Relaxed structures from a DFT study of self-trapped holes (a peroxide at charge +2) in amorphous In-Ga-Zn oxide (In:Ga:Zn = 2:1:3)

They can include metastable forms and reference structures, such as a clean host or a free molecule. Learned potentials proposed many of the starting structures, and made any amorphous part.

A periodic cell (Ga12In24O90Zn36, charge +2), relaxed in r2SCAN:
162
Lattice="12.6884 0 0 0 12.6884 0 0 0 12.6884" pbc="T T T"
O 4.474 5.273 0.082
Ga 6.199 6.122 0.082
Zn 8.931 10.32 0.117
O 1.448 1.824 0.291
In 5.569 2.952 0.275
Ga 1.215 3.621 0.61
O 12.252 12.209 0.553
O 4.185 11.968 0.716
O 7.067 0.286 0.835
O 12.08 3.869 0.793
Zn 8.447 4.295 0.763
O 2.21 9.451 0.755
O 12.108 9.6 0.78
O 5.635 7.845 0.924
O 8.806 8.429 1.025
Zn 11.062 5.479 1.055
In 0.634 7.964 1.379
Zn 3.878 8.422 1.436
In 9.054 0.889 1.504
O 6.859 1.644 1.47
O 9.578 11.531 1.554
O 11.013 1.507 1.745
O 4.262 2.553 1.743
Ga 3.475 5.471 1.664
O 7.16 5.745 1.665
In 5.928 11.209 1.719
Ga 11.364 11.032 1.822
Zn 3.869 0.742 2.037
In 0.502 0.829 1.964
O 2.162 4.277 2.03
O 2.605 7.064 1.996
Zn 2.89 10.913 1.967
Zn 7.173 8.422 2.109
O 9.65 4.318 2.228
O 11.665 6.868 2.154
Zn 10.201 8.212 2.341
O 4.397 9.828 2.671
O 2.281 12.582 2.792
O 7.271 10.207 2.938
In 11.173 3.149 3.007
O 4.63 5.236 3.13
O 10.71 9.871 3.243
Ga 6.355 5.854 3.325
O 12.305 11.96 3.289
O 5.291 12.548 3.324
O 0.394 2.415 3.408
Zn 6.588 1.308 3.457
Zn 4.216 3.341 3.513
O 8.376 0.589 3.562
O 0.641 8.309 3.601
Zn 1.413 4.037 3.797
Zn 9.231 5.314 3.803
In 8.95 11.097 3.803
O 6.585 7.638 3.933
Zn 2.268 7.226 4.04
O 9.717 7.208 4.026
Zn 5.046 8.881 4.283
In 11.886 6.796 4.4
In 12.636 10.117 4.385
O 11.068 4.782 4.458
O 5.671 2.531 4.61
O 7.485 5.103 4.572
O 1.125 5.746 4.57
Zn 11.696 0.535 4.756
Zn 2.195 12.432 4.797
O 2.763 2.97 4.868
O 10.628 2.219 4.964
O 1.861 10.561 5.088
O 3.708 7.662 5.225
In 8.259 7.88 5.322
In 5.351 11.922 5.321
O 10.123 12.168 5.334
Zn 8.985 1.127 5.426
O 8.456 9.907 5.641
Zn 6.91 3.682 5.684
O 0.669 0.653 5.839
O 11.491 9.368 5.946
O 4.971 10.006 5.863
O 3.685 0.296 5.996
Ga 11.171 3.707 5.962
Ga 1.398 2.344 6.058
In 4.324 2.398 6.306
O 11.95 6.646 6.526
In 2.975 9.578 6.54
Zn 10.176 10.624 6.532
O 6.992 12.271 6.533
O 8 2.336 6.624
O 0.212 3.627 6.6
Zn 0.922 5.661 6.566
O 5.26 4.292 6.761
In 4.252 6.475 6.87
O 8.641 7.119 7.173
O 1.408 8.232 7.282
Zn 7.559 10.583 7.315
O 2.56 2.27 7.515
O 10.367 4.345 7.479
O 2.569 5.449 7.457
Ga 12.433 8.99 7.474
Zn 12.565 0.002 7.614
Zn 6.929 1.031 7.824
O 0.141 10.769 7.925
O 11.145 1.269 8.035
Zn 8.765 3.484 8.046
In 10.538 6.501 8.049
O 5.09 1.509 8.129
O 3.854 8.261 8.117
O 9.402 11.178 8.229
In 3.215 0.323 8.308
O 3.192 10.914 8.309
O 5.759 6.341 8.361
Zn 2.397 3.933 8.636
Ga 5.658 4.533 8.591
Zn 9.639 0.394 8.718
O 6.875 9.394 8.688
In 7.437 7.383 8.907
Ga 2.227 7.792 8.911
O 11.429 8.287 8.858
O 1.183 0.161 9.095
In 11.736 3.01 9.129
O 7.177 3.738 9.112
In 4.887 9.91 9.167
O 7.965 0.875 9.509
Ga 1.066 10.992 9.565
O 1.01 3.197 9.732
O 4.227 4.056 9.709
O 11.862 5.272 9.816
O 9.177 6.573 9.777
O 9.748 3.279 9.874
Zn 9.809 10.467 9.912
Zn 4.834 2.164 9.968
O 2.143 6.368 10.038
O 1.393 9.075 10.044
O 5.361 11.693 10.244
O 3.328 1.08 10.448
Zn 10.094 5.015 10.616
O 12.081 10.863 10.656
In 7.951 2.707 10.819
In 1.292 1.435 10.857
Ga 0.592 5.755 10.909
In 11.976 8.725 10.866
O 4.4 8.907 10.941
O 11.82 1.514 11.036
Zn 3.413 5.233 11.069
In 7.115 12.314 11.15
O 2.072 11.349 11.25
O 9.892 9.141 11.274
O 9.254 11.836 11.342
O 6.107 1.716 11.355
O 6.907 7.219 11.351
Zn 2.72 9.445 11.522
Zn 3.901 12.19 11.491
Zn 11.151 12.437 11.521
In 8.939 7.403 11.841
Zn 5.999 8.951 11.948
O 1.73 4.758 11.981
O 12.676 7.147 12.04
O 6.934 4.301 12.163
O 9.69 5.562 12.4
O 6.941 10.547 12.524
Zn 0.672 10.836 12.494
O 9.091 2.402 12.622
Zn 11.074 2.438 12.568

A periodic cell (Ga12In24O90Zn36, charge +2), relaxed in HSE06:
162
Lattice="12.6884 0 0 0 12.6884 0 0 0 12.6884" pbc="T T T"
O 4.472 5.294 0.078
Ga 6.195 6.122 0.084
Zn 8.919 10.32 0.142
O 1.448 1.826 0.301
In 5.595 2.926 0.29
Ga 1.22 3.623 0.61
O 12.267 12.213 0.578
Zn 8.462 4.313 0.745
O 4.208 11.959 0.728
O 7.074 0.289 0.849
O 12.091 3.869 0.803
O 2.204 9.444 0.752
O 12.106 9.609 0.849
O 5.633 7.847 0.917
Zn 11.055 5.475 1.038
O 8.824 8.427 1.005
In 0.633 7.973 1.38
Zn 3.876 8.414 1.438
In 9.057 0.894 1.512
O 6.865 1.611 1.465
O 9.596 11.55 1.549
O 4.296 2.536 1.75
Ga 3.478 5.472 1.656
O 7.171 5.767 1.655
In 5.939 11.2 1.727
O 11.005 1.508 1.767
Ga 11.372 11.051 1.853
Zn 3.88 0.727 2.049
In 0.512 0.828 1.974
O 2.187 4.26 2.022
O 2.599 7.058 1.992
Zn 2.912 10.907 1.962
O 11.676 6.868 2.132
Zn 7.184 8.412 2.087
O 9.668 4.319 2.209
Zn 10.231 8.238 2.324
O 4.41 9.814 2.667
O 2.282 12.574 2.79
O 7.307 10.205 2.903
In 11.175 3.15 3.013
O 4.644 5.237 3.108
Ga 6.365 5.851 3.312
O 10.693 9.894 3.266
O 12.318 11.959 3.311
O 5.304 12.522 3.339
O 0.388 2.411 3.394
Zn 6.577 1.296 3.457
Zn 4.222 3.348 3.513
O 8.376 0.597 3.555
O 0.629 8.309 3.6
Zn 1.423 4.027 3.785
Zn 9.234 5.317 3.787
In 8.948 11.118 3.799
O 6.599 7.632 3.925
Zn 2.263 7.222 4.04
O 9.724 7.213 4.004
Zn 5.041 8.858 4.284
O 11.071 4.781 4.436
In 11.895 6.775 4.364
In 12.632 10.105 4.39
O 7.485 5.062 4.533
O 1.124 5.74 4.55
O 5.655 2.513 4.619
Zn 11.693 0.548 4.761
Zn 2.17 12.421 4.805
O 2.757 2.968 4.871
O 10.634 2.243 4.972
O 1.84 10.554 5.119
O 3.711 7.637 5.232
In 8.276 7.924 5.269
In 5.32 11.921 5.337
O 10.11 12.191 5.33
Zn 8.992 1.161 5.409
O 8.447 9.932 5.621
Zn 6.889 3.677 5.679
O 4.953 10.003 5.838
O 0.657 0.665 5.856
O 3.669 0.302 5.99
Ga 11.162 3.741 5.968
O 11.5 9.416 5.97
Ga 1.39 2.351 6.062
In 4.309 2.391 6.305
Zn 0.912 5.65 6.544
O 11.946 6.661 6.478
In 2.984 9.583 6.548
Zn 10.159 10.65 6.521
O 7.992 2.332 6.627
O 0.209 3.646 6.565
O 6.936 12.261 6.555
O 5.244 4.274 6.765
In 4.228 6.475 6.887
O 8.616 7.185 7.124
O 1.415 8.258 7.287
Zn 7.545 10.582 7.303
O 10.283 4.434 7.406
O 2.553 2.263 7.51
O 2.55 5.461 7.473
Ga 12.448 9.018 7.479
Zn 12.586 0.023 7.642
Zn 6.916 1.036 7.83
Zn 8.766 3.486 8.042
In 10.492 6.541 7.951
O 0.122 10.783 7.978
O 11.155 1.276 8.099
O 5.072 1.51 8.127
O 3.853 8.259 8.123
O 9.381 11.176 8.23
In 3.218 0.326 8.315
O 5.768 6.326 8.33
O 3.255 10.931 8.276
Zn 2.392 3.921 8.636
Ga 5.654 4.521 8.585
Zn 9.633 0.384 8.731
O 6.867 9.387 8.685
O 11.451 8.247 8.829
In 7.424 7.387 8.858
Ga 2.224 7.795 8.909
O 1.206 0.15 9.124
O 7.17 3.732 9.118
In 4.891 9.915 9.172
In 11.747 2.943 9.275
O 7.961 0.879 9.521
Ga 1.049 10.996 9.608
O 4.229 4.056 9.707
O 9.166 6.604 9.72
O 1.04 3.139 9.75
O 9.74 3.291 9.863
O 11.894 5.196 9.865
Zn 9.702 10.442 9.915
Zn 4.836 2.161 9.972
O 1.393 9.081 10.035
O 2.139 6.386 10.05
O 5.388 11.68 10.26
O 3.345 1.061 10.457
Zn 10.089 5.059 10.555
O 12.112 10.841 10.719
In 7.954 2.708 10.817
In 11.965 8.714 10.817
In 1.326 1.409 10.888
Ga 0.597 5.768 10.928
O 4.402 8.931 10.939
O 11.836 1.497 11.074
Zn 3.412 5.237 11.068
O 9.897 9.117 11.248
In 7.116 12.322 11.165
O 2.08 11.341 11.27
O 9.244 11.822 11.335
O 6.118 1.718 11.362
O 6.911 7.207 11.357
Zn 2.71 9.429 11.518
Zn 3.917 12.166 11.494
Zn 11.153 12.406 11.548
In 8.928 7.403 11.824
Zn 6.002 8.945 11.945
O 1.731 4.768 11.992
O 12.683 7.185 12.023
O 6.927 4.284 12.182
O 9.694 5.577 12.363
O 6.939 10.549 12.527
Zn 0.662 10.816 12.516
O 9.09 2.385 12.616
Zn 11.078 2.432 12.604

A periodic cell (Ga12In24O90Zn36, charge +1, net moment 1 μB), relaxed in HSE06:
162
Lattice="12.6884 0 0 0 12.6884 0 0 0 12.6884" pbc="T T T"
O 4.387 5.511 0.015
Ga 6.159 6.068 0.074
Zn 8.9 10.317 0.159
O 1.423 1.807 0.304
In 6.057 2.3 0.574
Ga 1.209 3.61 0.599
O 12.232 12.23 0.581
O 7.016 0.283 0.653
O 2.194 9.411 0.744
O 4.19 11.944 0.723
O 12.079 3.85 0.816
Zn 8.326 4.183 0.933
O 5.652 7.802 0.949
O 12.088 9.632 0.893
Zn 11.036 5.486 0.981
O 8.834 8.418 1.015
In 0.626 7.981 1.377
Zn 3.887 8.38 1.453
In 8.822 0.954 1.579
Ga 3.484 5.465 1.619
O 7.229 5.767 1.619
In 6.011 11.292 1.648
O 9.533 11.582 1.551
O 10.834 1.502 1.751
O 4.422 2.412 1.752
Zn 2.926 10.878 1.94
Ga 11.304 11.09 1.854
In 0.486 0.813 1.976
O 2.255 4.184 1.996
O 2.583 7.038 2.011
Zn 3.835 0.679 2.106
O 7.446 2.607 2.093
O 11.679 6.863 2.107
Zn 7.168 8.46 2.06
O 9.71 4.435 2.175
Zn 10.241 8.24 2.323
O 4.416 9.816 2.639
O 2.243 12.525 2.8
O 7.26 10.215 2.901
In 11.122 3.13 2.98
O 4.669 5.211 3.057
O 0.344 2.406 3.349
Ga 6.379 5.825 3.286
O 10.66 9.906 3.272
O 12.271 11.978 3.311
O 5.371 12.615 3.297
Zn 6.616 1.473 3.468
Zn 4.24 3.312 3.458
O 0.618 8.31 3.603
O 8.287 0.467 3.666
Zn 1.42 4.008 3.743
Zn 9.237 5.323 3.807
In 8.911 11.105 3.815
O 6.595 7.615 3.89
Zn 2.262 7.218 4.037
O 9.734 7.217 4.01
Zn 5.052 8.88 4.249
In 11.898 6.765 4.341
O 11.076 4.764 4.399
In 12.606 10.112 4.372
O 1.122 5.72 4.52
O 7.489 5.098 4.554
O 5.595 2.545 4.699
Zn 11.652 0.544 4.776
Zn 2.162 12.414 4.827
O 2.721 2.953 4.852
O 10.584 2.237 4.955
O 1.803 10.556 5.138
O 3.716 7.648 5.22
In 8.25 7.905 5.249
In 5.346 11.969 5.274
Zn 8.946 1.123 5.438
O 10.112 12.18 5.389
O 8.418 9.914 5.619
Zn 6.864 3.702 5.684
O 0.636 0.665 5.846
O 4.946 10.046 5.784
Ga 11.133 3.732 5.941
O 3.672 0.303 5.987
O 11.493 9.405 5.96
Ga 1.366 2.352 6.053
In 4.271 2.419 6.326
Zn 0.895 5.629 6.519
O 11.943 6.652 6.454
In 3 9.597 6.534
Zn 10.139 10.613 6.528
O 7.948 2.333 6.634
O 0.171 3.635 6.559
O 6.901 12.26 6.585
O 5.217 4.318 6.774
In 4.212 6.476 6.875
O 8.592 7.202 7.115
O 10.201 4.486 7.305
O 1.419 8.265 7.266
Zn 7.509 10.572 7.294
O 2.533 5.442 7.439
O 2.516 2.263 7.511
Ga 12.452 9.017 7.461
Zn 12.584 0.007 7.633
Zn 6.871 1.029 7.862
In 10.47 6.542 7.92
Zn 8.741 3.504 8
O 0.103 10.774 7.991
O 11.155 1.252 8.1
O 3.844 8.269 8.109
O 5.043 1.566 8.164
O 9.347 11.142 8.225
In 3.227 0.333 8.325
O 5.735 6.353 8.344
O 3.267 10.938 8.273
Zn 2.361 3.931 8.641
Ga 5.622 4.546 8.592
Zn 9.621 0.352 8.702
O 6.86 9.378 8.696
O 11.457 8.226 8.801
In 7.415 7.372 8.864
Ga 2.212 7.805 8.895
O 1.199 0.139 9.126
O 7.175 3.83 9.127
In 4.889 9.918 9.191
In 11.745 2.897 9.305
O 7.971 0.869 9.504
Ga 1.033 10.992 9.621
O 4.186 4.088 9.694
O 9.165 6.601 9.7
O 1.035 3.11 9.763
O 9.736 3.295 9.779
O 11.871 5.163 9.861
Zn 9.572 10.394 9.912
Zn 4.771 2.225 10.045
O 2.091 6.372 10.006
O 1.384 9.081 10.025
O 5.391 11.668 10.286
O 3.329 1.047 10.461
Zn 10.059 5.044 10.549
In 7.954 2.714 10.737
O 12.122 10.831 10.749
In 11.932 8.715 10.784
In 1.311 1.378 10.903
Ga 0.563 5.77 10.916
O 4.37 8.892 10.926
O 11.802 1.488 11.092
Zn 3.382 5.268 11.067
O 9.87 9.079 11.229
In 7.112 12.305 11.244
O 6.148 1.739 11.286
O 6.896 7.132 11.348
O 2.064 11.338 11.287
O 9.238 11.783 11.313
Zn 2.69 9.42 11.52
Zn 3.908 12.155 11.497
Zn 11.113 12.386 11.549
In 8.904 7.373 11.847
Zn 5.966 8.858 11.936
O 1.69 4.778 11.99
O 12.651 7.195 12.004
O 6.872 4.201 12.315
O 9.637 5.533 12.349
O 9.04 2.52 12.546
O 6.938 10.408 12.497
Zn 0.629 10.814 12.529
Zn 11.023 2.411 12.632
